Relaxed structures from a DFT study of a Si dangling bond (backed by three Si) near the interface of SiO2 on Si0.75Ge0.25(001) strained to Si

They can include metastable forms and reference structures, such as a clean host or a free molecule. Learned potentials proposed many of the starting structures, and made any amorphous part.

A periodic cell (Ge20H5O69Si113, net moment 1 μB), relaxed in HSE06:
207
Lattice="10.8886 0 0 0 10.8886 0 0.5327 0.1803 30.2467" pbc="T T T"
O 2.828 8.191 0.174
O 8.332 2.707 0.274
Si 4.419 4.134 0.644
Si 1.675 7.096 0.618
Si 3.946 9.312 0.645
Si 1.298 1.263 0.713
Si 9.158 9.096 0.747
Si 7.256 1.562 0.778
Si 9.448 3.772 0.857
Si 7.486 7.362 0.85
Si 2.829 5.415 1.865
Si 5.584 8.184 1.95
Si 2.827 0.022 1.985
Si 8.328 5.499 2.01
Si 0.102 8.193 1.972
Si 5.683 2.765 2.057
Si 8.299 10.839 2.094
Si 0.065 2.595 2.176
Si 4.216 1.398 3.326
Si 1.514 4.061 3.321
Si 4.211 6.77 3.276
Si 6.997 4.132 3.418
Si 9.708 6.803 3.384
Si 1.473 9.54 3.353
Si 6.866 9.534 3.4
Si 9.623 1.268 3.515
Si 2.884 2.753 4.713
Si 2.876 8.166 4.661
Si 8.304 8.179 4.709
Si 8.322 2.741 4.782
Ge 0.154 5.402 4.761
Ge 5.538 5.44 4.755
Ge 0.128 10.812 4.844
Ge 5.517 10.903 4.78
Ge 1.545 6.825 6.135
Ge 6.952 6.835 6.148
Si 4.162 9.496 6.137
Ge 1.524 1.39 6.151
Ge 6.937 1.398 6.176
Si 4.193 4.07 6.162
Si 9.669 4.052 6.176
Si 9.611 9.468 6.192
Si 5.554 2.749 7.546
Si 2.875 5.438 7.545
Si 8.311 5.421 7.517
Si 11.007 8.146 7.528
Si 5.547 8.19 7.525
Si 2.852 10.866 7.528
Si 8.297 10.877 7.546
Si 11.018 2.72 7.555
Si 4.189 1.375 8.865
Si 9.64 1.365 8.911
Si 1.516 4.063 8.891
Si 6.955 4.076 8.892
Si 4.208 6.827 8.906
Si 9.655 6.785 8.875
Si 1.482 9.507 8.879
Si 6.919 9.528 8.891
Si 8.298 8.155 10.211
Si 2.886 2.733 10.261
Si 8.301 2.74 10.285
Ge 5.577 5.433 10.281
Ge 11.006 5.4 10.266
Si 2.851 8.196 10.267
Ge 5.528 10.905 10.264
Ge 10.998 10.854 10.285
Si 9.597 9.467 11.634
Ge 1.536 1.365 11.669
Ge 6.892 1.413 11.7
Si 4.22 4.063 11.682
Si 9.654 4.059 11.694
Ge 1.514 6.79 11.67
Ge 6.978 6.828 11.689
Si 4.162 9.564 11.673
Si 11.038 2.715 13.032
Si 10.935 8.105 13
Si 5.551 8.233 12.983
Si 8.227 10.814 12.976
Si 2.915 5.426 13.057
Si 8.334 5.426 13.084
Si 2.859 10.899 13.125
Si 5.532 2.78 13.152
Si 9.61 1.285 14.233
Si 1.419 9.432 14.309
Si 1.553 4.052 14.388
Si 4.265 6.884 14.359
Si 6.874 9.522 14.412
Si 4.178 1.417 14.549
Si 6.972 4.134 14.487
Si 9.64 6.8 14.482
Si 10.891 10.75 15.575
Si 8.371 2.646 15.672
Si 2.806 8.155 15.689
Ge 11.089 5.411 15.787
Ge 5.768 5.742 15.83
Si 8.255 8.209 15.788
Si 3.012 2.97 15.929
Ge 5.577 10.914 15.888
O 1.053 0.872 16.32
Si 10.068 3.62 16.947
Si 7.298 1.164 17.128
Si 4.199 4.599 17.062
Si 1.809 6.57 17.103
Si 3.959 9.609 17.084
Si 9.402 9.749 17.066
Si 0.796 2.013 17.437
O 2.303 2.626 17.424
Ge 6.93 7.178 17.498
O 3.021 5.602 17.627
O 8.364 10.905 17.62
H 3.026 10.536 17.779
O 5.018 3.979 18.323
H 9.622 4.005 18.297
O 6.805 2.024 18.423
O 1.09 7.209 18.414
O 9.985 8.957 18.377
Si 5.337 8.574 18.612
O 11.186 1.26 18.777
Si 6.314 3.412 19.09
O 7.54 4.48 19.143
Si 10.625 7.679 19.147
O 9.584 6.427 19.191
Si 8.007 6.028 19.382
O 5.928 9.868 19.452
O 4.76 7.55 19.765
Si 10.911 1.273 20.363
O 5.83 3.12 20.586
O 11.04 8.17 20.628
O 9.325 1.216 20.737
O 0.662 2.634 20.913
Si 5.634 10.43 20.946
O 4.638 0.807 21.001
O 7.748 6.322 20.97
O 0.689 10.806 20.963
O 3.249 2.989 21.241
Si 4.571 7.694 21.371
Si 4.706 2.36 21.451
O 1.595 4.991 21.645
Si 10.92 9.463 21.589
O 7.031 10.921 21.563
O 3.051 7.285 21.724
Si 8.586 0.273 21.84
Si 1.779 3.373 21.802
O 4.929 9.225 21.775
O 9.34 9.732 21.832
O 5.541 6.715 22.203
Si 7.025 6.128 22.412
Si 2.335 6.102 22.557
O 6.967 4.574 22.877
O 5.208 2.54 22.98
O 0.759 9.182 22.992
O 8.733 0.953 23.288
O 1.525 2.849 23.304
O 3.475 5.281 23.357
O 7.736 6.968 23.6
O 1.343 6.728 23.656
Si 6.19 3.509 23.827
H 1.955 3.274 24.05
Si 0.664 8.095 24.176
O 10.031 7.765 24.517
Si 8.089 1.225 24.734
O 7.2 2.572 24.662
O 5.312 4.343 24.901
Si 3.913 5.135 24.892
Si 8.59 7.237 24.947
O 7.188 10.827 25.175
O 2.72 4.249 25.549
O 1.381 8.67 25.484
O 4.068 6.58 25.575
O 9.319 1.483 25.748
O 8.725 5.842 25.773
O 7.951 8.389 25.897
O 5.439 8.845 25.968
H 2.847 10.631 26.112
Si 6.881 9.575 26.164
O 0.758 2.715 26.424
Si 4.545 7.676 26.666
Si 2.149 9.464 26.66
Si 10.148 2.263 26.886
Si 2.04 3.593 26.86
O 9.349 3.639 27.237
Si 8.982 5.224 27.247
O 3.24 8.413 27.28
O 3.156 2.663 27.557
O 5.359 4.171 27.674
O 6.918 10.196 27.666
O 5.398 6.855 27.782
O 1.081 9.974 27.766
O 1.644 4.788 27.857
O 10.214 6.049 27.925
O 5.377 1.468 28.002
O 10.334 1.196 28.098
O 7.636 5.447 28.11
Si 4.596 2.856 28.257
Si 6.047 5.483 28.356
Si 6.156 0.248 28.74
Si 0.59 5.547 28.809
Si 11.018 10.78 28.794
O 9.925 9.752 29.419
O 1.396 6.74 29.536
O 5.11 10.213 29.563
O 7.227 0.945 29.718
O 4.414 3.17 29.836
O 10.901 4.488 29.872
H 2.397 2.384 29.994
O 5.78 5.398 29.958
O 0.965 0.36 30.088

A periodic cell (Ge20H5O69Si113, charge -1), relaxed in HSE06:
207
Lattice="10.8886 0 0 0 10.8886 0 0.5327 0.1803 30.2467" pbc="T T T"
O 2.833 8.185 0.189
O 8.329 2.708 0.293
Si 7.423 7.302 0.533
Si 1.674 7.096 0.635
Si 1.305 1.278 0.745
Si 4.419 4.108 0.666
Si 3.977 9.285 0.674
Si 7.264 1.557 0.804
Si 9.09 9.028 0.758
Si 9.418 3.804 0.89
Si 2.836 5.413 1.878
Si 5.67 8.143 1.904
Si 2.84 0.016 1.996
Si 8.282 5.583 1.955
Si 0.088 8.195 1.972
Si 5.696 2.764 2.085
Si 8.309 10.822 2.1
Si 0.045 2.603 2.194
Si 4.223 1.394 3.343
Si 1.516 4.057 3.331
Si 4.242 6.79 3.255
Si 7.028 4.164 3.402
Si 9.698 6.786 3.363
Si 1.474 9.531 3.351
Si 6.855 9.523 3.385
Si 9.61 1.266 3.525
Si 2.888 2.753 4.721
Ge 5.544 5.442 4.745
Si 2.892 8.167 4.653
Si 8.307 8.178 4.687
Si 8.324 2.755 4.782
Ge 0.156 5.412 4.756
Ge 0.13 10.81 4.84
Ge 5.534 10.9 4.783
Ge 1.557 6.827 6.13
Ge 6.96 6.838 6.139
Si 4.171 9.499 6.137
Ge 1.526 1.385 6.152
Ge 6.942 1.408 6.177
Si 4.203 4.076 6.16
Si 9.681 4.057 6.176
Si 9.611 9.462 6.182
Si 5.559 2.755 7.549
Si 2.884 5.441 7.543
Si 8.317 5.425 7.514
Si 11.014 8.147 7.521
Si 5.556 8.19 7.522
Si 2.857 10.864 7.528
Si 8.304 10.878 7.54
Si 0.135 2.72 7.556
Si 4.194 1.377 8.864
Si 9.646 1.363 8.909
Si 1.525 4.063 8.889
Si 6.962 4.08 8.892
Si 4.217 6.828 8.905
Si 9.661 6.788 8.873
Si 1.486 9.506 8.877
Si 6.928 9.528 8.888
Si 8.306 8.157 10.212
Si 2.892 2.733 10.262
Si 8.307 2.739 10.284
Ge 5.586 5.435 10.283
Ge 11.012 5.399 10.263
Si 2.857 8.195 10.266
Ge 5.534 10.905 10.262
Ge 11.004 10.853 10.286
Si 9.604 9.467 11.637
Ge 1.542 1.364 11.669
Ge 6.899 1.411 11.7
Si 4.228 4.063 11.683
Si 9.662 4.059 11.693
Ge 1.52 6.788 11.669
Ge 6.986 6.829 11.691
Si 4.169 9.563 11.672
Si 11.044 2.713 13.032
Si 10.942 8.103 13.003
Si 5.557 8.232 12.985
Si 8.234 10.813 12.98
Si 2.921 5.424 13.058
Si 8.341 5.424 13.085
Si 2.865 10.898 13.126
Si 5.538 2.778 13.154
Si 9.618 1.284 14.237
Si 1.426 9.431 14.312
Si 1.559 4.049 14.39
Si 4.271 6.883 14.361
Si 6.879 9.52 14.415
Si 6.979 4.13 14.488
Si 9.646 6.798 14.485
Si 4.184 1.414 14.552
Si 10.896 10.746 15.579
Si 8.377 2.643 15.676
Si 2.811 8.152 15.692
Ge 11.096 5.407 15.789
Ge 5.773 5.737 15.832
Si 8.257 8.203 15.792
Si 3.017 2.966 15.932
Ge 5.582 10.91 15.892
O 1.057 0.86 16.337
Si 10.073 3.617 16.95
Si 7.304 1.16 17.131
Si 4.205 4.595 17.064
Si 1.815 6.565 17.105
Si 3.965 9.602 17.089
Si 9.406 9.743 17.067
Si 0.801 2.011 17.444
O 2.307 2.623 17.429
Ge 6.933 7.171 17.505
O 3.027 5.598 17.633
O 8.371 10.901 17.627
H 3.035 10.527 17.791
O 5.023 3.974 18.328
H 9.631 4 18.302
O 6.811 2.018 18.429
O 1.095 7.202 18.417
O 9.99 8.952 18.381
Si 5.338 8.563 18.62
O 11.193 1.266 18.791
Si 6.318 3.406 19.095
Si 10.63 7.674 19.149
O 7.544 4.474 19.153
O 9.588 6.421 19.196
Si 8.011 6.023 19.39
O 5.928 9.856 19.462
O 4.759 7.541 19.774
Si 10.918 1.267 20.376
O 5.832 3.109 20.59
O 11.048 8.163 20.63
O 9.332 1.206 20.748
O 0.668 2.623 20.938
O 4.646 0.795 21.017
O 7.757 6.314 20.979
Si 5.639 10.416 20.957
O 0.697 10.797 20.967
O 3.255 2.975 21.254
Si 4.576 7.679 21.382
Si 4.714 2.35 21.464
Si 10.931 9.453 21.595
O 7.04 10.904 21.566
O 1.602 4.978 21.666
O 3.058 7.268 21.74
Si 1.79 3.36 21.825
O 4.936 9.21 21.786
O 9.35 9.721 21.837
Si 8.593 0.261 21.851
O 5.548 6.698 22.206
Si 7.036 6.117 22.424
Si 2.341 6.088 22.581
O 6.98 4.561 22.882
O 5.221 2.532 22.988
O 0.776 9.172 22.992
O 8.736 0.94 23.296
O 1.542 2.831 23.324
O 3.477 5.265 23.38
O 7.742 6.961 23.608
O 1.342 6.721 23.667
Si 6.204 3.5 23.84
H 1.962 3.252 24.079
Si 0.669 8.093 24.187
O 10.029 7.777 24.507
Si 8.098 1.207 24.75
O 7.212 2.558 24.669
O 5.327 4.339 24.906
Si 3.922 5.122 24.918
Si 8.599 7.233 24.958
O 7.193 10.812 25.181
O 1.387 8.669 25.488
O 2.738 4.23 25.576
O 4.075 6.577 25.578
O 9.336 1.461 25.749
O 8.752 5.835 25.767
O 7.955 8.382 25.904
O 5.445 8.835 25.986
H 2.85 10.62 26.131
Si 6.886 9.567 26.189
O 0.773 2.694 26.418
Si 4.549 7.665 26.684
Si 2.148 9.456 26.681
Si 10.165 2.244 26.891
Si 2.043 3.574 26.886
O 9.366 3.621 27.217
Si 8.989 5.204 27.246
O 3.239 8.398 27.287
O 3.146 2.634 27.586
O 5.318 4.162 27.68
O 6.926 10.2 27.678
O 5.396 6.835 27.788
O 1.072 9.959 27.773
O 1.633 4.769 27.871
O 10.215 6.029 27.928
O 5.381 1.453 28.002
O 10.344 1.184 28.102
O 7.615 5.376 28.06
Si 4.593 2.834 28.278
Si 6.042 5.461 28.367
Si 6.158 0.241 28.765
Si 0.584 5.535 28.833
Si 11.028 10.775 28.822
O 1.404 6.727 29.544
O 9.939 9.769 29.456
O 5.108 10.206 29.574
O 7.221 0.953 29.736
O 4.432 3.128 29.859
O 10.892 4.479 29.891
O 5.769 5.358 29.959
O 1.022 0.385 30.066
H 2.402 2.439 30.063

A periodic cell (Ge20H5O69Si113, charge +1), relaxed in HSE06:
207
Lattice="10.8886 0 0 0 10.8886 0 0.5327 0.1803 30.2467" pbc="T T T"
O 2.839 8.197 0.169
O 8.331 2.729 0.271
Si 4.421 4.148 0.629
Si 1.684 7.098 0.6
Si 3.926 9.346 0.62
Si 1.281 1.252 0.687
Si 7.256 1.575 0.76
Si 9.471 3.766 0.841
Si 9.225 9.162 0.751
Si 7.532 7.43 1.151
Si 2.826 5.416 1.853
Si 2.815 0.031 1.977
Si 5.676 2.765 2.038
Si 0.127 8.197 1.974
Si 5.514 8.192 1.976
Si 8.336 5.452 2.06
Si 8.311 10.867 2.092
Si 0.076 2.594 2.168
Si 4.217 1.394 3.311
Si 1.521 4.057 3.312
Si 4.187 6.745 3.298
Si 6.974 4.101 3.44
Si 9.721 6.831 3.403
Si 1.483 9.546 3.36
Si 6.91 9.524 3.403
Si 9.64 1.276 3.521
Si 2.888 2.747 4.709
Si 2.867 8.161 4.673
Si 8.318 8.179 4.745
Si 8.322 2.728 4.792
Ge 0.153 5.381 4.764
Ge 5.535 5.433 4.771
Ge 5.504 10.885 4.772
Ge 0.136 10.813 4.851
Ge 1.533 6.822 6.141
Si 4.161 9.482 6.144
Ge 1.531 1.391 6.155
Ge 6.939 1.375 6.174
Si 9.662 4.044 6.184
Si 4.187 4.059 6.168
Ge 6.95 6.828 6.161
Si 9.624 9.477 6.211
Si 5.551 2.734 7.545
Si 2.868 5.43 7.548
Si 8.312 5.416 7.528
Si 11.007 8.142 7.543
Si 5.547 8.185 7.536
Si 2.855 10.865 7.532
Si 11.02 2.717 7.56
Si 8.297 10.871 7.56
Si 4.191 1.368 8.873
Si 9.641 1.364 8.918
Si 1.514 4.058 8.899
Si 6.955 4.064 8.894
Si 4.204 6.82 8.91
Si 9.655 6.779 8.886
Si 1.488 9.502 8.885
Si 6.918 9.523 8.902
Si 8.297 8.149 10.218
Si 2.886 2.728 10.267
Si 8.302 2.736 10.292
Ge 5.574 5.423 10.281
Ge 11.007 5.395 10.276
Si 2.853 8.19 10.275
Ge 11.001 10.85 10.289
Ge 5.529 10.901 10.274
Si 9.597 9.462 11.638
Ge 1.536 1.361 11.676
Ge 6.894 1.409 11.707
Si 4.219 4.057 11.688
Si 9.654 4.055 11.702
Ge 1.516 6.786 11.678
Ge 6.976 6.82 11.692
Si 4.163 9.558 11.681
Si 11.038 2.711 13.038
Si 10.936 8.101 13.005
Si 5.552 8.226 12.989
Si 8.228 10.81 12.98
Si 2.916 5.422 13.063
Si 8.333 5.422 13.091
Si 2.86 10.894 13.132
Si 5.533 2.777 13.158
Si 9.61 1.28 14.237
Si 1.42 9.427 14.314
Si 1.553 4.048 14.394
Si 4.266 6.879 14.366
Si 6.876 9.517 14.417
Si 6.972 4.131 14.495
Si 9.64 6.797 14.488
Si 4.179 1.413 14.553
Si 10.893 10.748 15.579
Si 8.373 2.643 15.676
Si 2.807 8.152 15.694
Ge 11.09 5.407 15.792
Ge 5.77 5.74 15.836
Si 8.258 8.207 15.792
Si 3.014 2.966 15.934
Ge 5.578 10.91 15.89
O 1.057 0.877 16.309
Si 10.07 3.617 16.952
Si 7.298 1.162 17.133
Si 4.2 4.596 17.067
Si 1.809 6.568 17.11
Si 3.958 9.608 17.086
Si 9.406 9.748 17.072
Si 0.798 2.008 17.438
O 2.305 2.622 17.426
Ge 6.933 7.178 17.502
O 3.021 5.599 17.628
O 8.365 10.902 17.62
H 3.024 10.539 17.773
O 5.02 3.976 18.325
H 9.622 4.003 18.3
O 6.805 2.022 18.425
O 1.091 7.208 18.418
O 9.986 8.955 18.381
Si 5.339 8.577 18.615
O 11.186 1.245 18.77
Si 6.316 3.411 19.094
O 7.542 4.479 19.141
O 9.585 6.425 19.194
Si 10.626 7.678 19.154
Si 8.009 6.025 19.384
O 5.93 9.872 19.451
O 4.764 7.551 19.765
Si 10.911 1.271 20.357
O 5.832 3.121 20.59
O 11.039 8.171 20.635
O 9.325 1.217 20.73
O 0.662 2.638 20.895
Si 5.633 10.436 20.946
O 4.635 0.81 20.999
O 7.744 6.322 20.97
O 0.688 10.808 20.967
O 3.247 2.994 21.236
Si 4.702 2.362 21.449
Si 4.57 7.7 21.37
O 1.593 4.996 21.635
Si 10.918 9.466 21.591
O 7.029 10.928 21.565
O 3.048 7.294 21.719
Si 8.585 0.278 21.835
Si 1.774 3.377 21.788
O 4.929 9.23 21.775
O 9.337 9.736 21.836
O 5.536 6.722 22.206
Si 7.019 6.13 22.409
Si 2.333 6.106 22.545
O 6.96 4.579 22.881
O 5.2 2.541 22.981
O 0.752 9.186 22.998
O 8.735 0.965 23.283
O 1.512 2.856 23.291
O 3.476 5.29 23.348
O 7.734 6.97 23.598
O 1.345 6.728 23.653
Si 6.181 3.511 23.824
H 1.951 3.281 24.031
Si 0.663 8.091 24.173
O 10.034 7.753 24.528
Si 8.086 1.235 24.723
O 7.192 2.578 24.666
O 5.303 4.342 24.905
Si 3.91 5.142 24.88
Si 8.588 7.236 24.94
O 7.191 10.833 25.17
O 2.708 4.265 25.54
O 1.377 8.662 25.488
O 4.069 6.581 25.58
O 9.311 1.495 25.75
O 8.709 5.842 25.778
O 7.952 8.389 25.897
O 5.44 8.852 25.961
Si 6.885 9.578 26.148
H 2.839 10.639 26.102
O 0.755 2.719 26.436
Si 2.151 9.465 26.648
Si 4.547 7.684 26.658
Si 2.042 3.6 26.846
Si 10.141 2.272 26.882
Si 8.982 5.234 27.246
O 9.347 3.648 27.257
O 3.247 8.425 27.281
O 3.169 2.676 27.539
O 5.385 4.182 27.678
O 6.923 10.195 27.658
O 5.404 6.871 27.785
O 1.088 9.976 27.769
O 1.655 4.788 27.862
O 10.219 6.062 27.921
O 5.388 1.483 28.005
O 10.324 1.197 28.098
O 7.654 5.483 28.142
Si 4.604 2.872 28.243
Si 6.057 5.502 28.353
Si 6.171 0.258 28.72
Si 0.6 5.561 28.791
Si 11.007 10.776 28.773
O 9.912 9.731 29.402
O 1.4 6.759 29.522
O 5.127 10.227 29.559
O 7.247 0.943 29.706
O 4.404 3.191 29.824
H 2.384 2.343 29.94
O 10.91 4.521 29.879
O 5.791 5.421 29.962
O 0.915 0.338 30.109
